Relaxed crystal structures

LiCo2O4 (Fd-3m), relaxed in r2SCAN:
{"group": "Fd-3m", "origin": 2, "cell": {"a": 7.924}, "sites": [["Li", "8a", 0.125, 0.125, 0.125], ["Co", "16d", 0.5, 0.5, 0.5], ["O", "32e", 0.2634, 0.2634, 0.2634]]}

NaRh2O4 (Fd-3m), relaxed in r2SCAN:
{"group": "Fd-3m", "origin": 2, "cell": {"a": 8.77}, "sites": [["Na", "8a", 0.125, 0.125, 0.125], ["Rh", "16d", 0.5, 0.5, 0.5], ["O", "32e", 0.2707, 0.2707, 0.2707]]}

CuRh2O4 (I41/amd), relaxed in HSE06:
{"group": "I4_1/amd", "origin": 2, "cell": {"a": 6.156, "c": 7.939}, "sites": [["Cu", "4a", 0, 0.75, 0.125], ["Rh", "8d", 0, 0, 0.5], ["O", "16h", 0, 0.0344, 0.2451]]}

LiNi2O4 (Fd-3m), relaxed in r2SCANh:
{"group": "Fd-3m", "origin": 2, "cell": {"a": 7.982}, "sites": [["Li", "8a", 0.125, 0.125, 0.125], ["Ni", "16d", 0.5, 0.5, 0.5], ["O", "32e", 0.2637, 0.2637, 0.2637]]}

NaCo2O4 (Fd-3m), relaxed in r2SCAN:
{"group": "Fd-3m", "origin": 2, "cell": {"a": 8.238}, "sites": [["Na", "8a", 0.125, 0.125, 0.125], ["Co", "16d", 0.5, 0.5, 0.5], ["O", "32e", 0.2716, 0.2716, 0.2716]]}

CaTi2O4 (I4122), relaxed in r2SCAN:
{"group": "I4_122", "cell": {"a": 6.678, "c": 7.315}, "sites": [["Ca", "4a", 0, 0, 0], ["Ti", "8f", 0.5149, 0.25, 0.125], ["O", "16g", 0.0044, 0.1875, 0.3552]]}

CaSc2O4 (Fd-3m), no spin, relaxed in r2SCAN:
{"group": "Fd-3m", "origin": 2, "cell": {"a": 9.068}, "sites": [["Ca", "8a", 0.125, 0.125, 0.125], ["Sc", "16d", 0.5, 0.5, 0.5], ["O", "32e", 0.2662, 0.2662, 0.2662]]}

NaCo2O4 (Pmmn), relaxed in r2SCAN:
{"group": "Pmmn", "origin": 2, "cell": {"a": 2.825, "b": 10.871, "c": 4.812}, "sites": [["Na", "2b", 0.25, 0.75, 0.9195], ["Co", "4e", 0.25, -0.002, 0.2511], ["O", "4e", 0.25, 0.0898, 0.9199], ["O", "4e", 0.25, 0.9133, 0.5886]]}
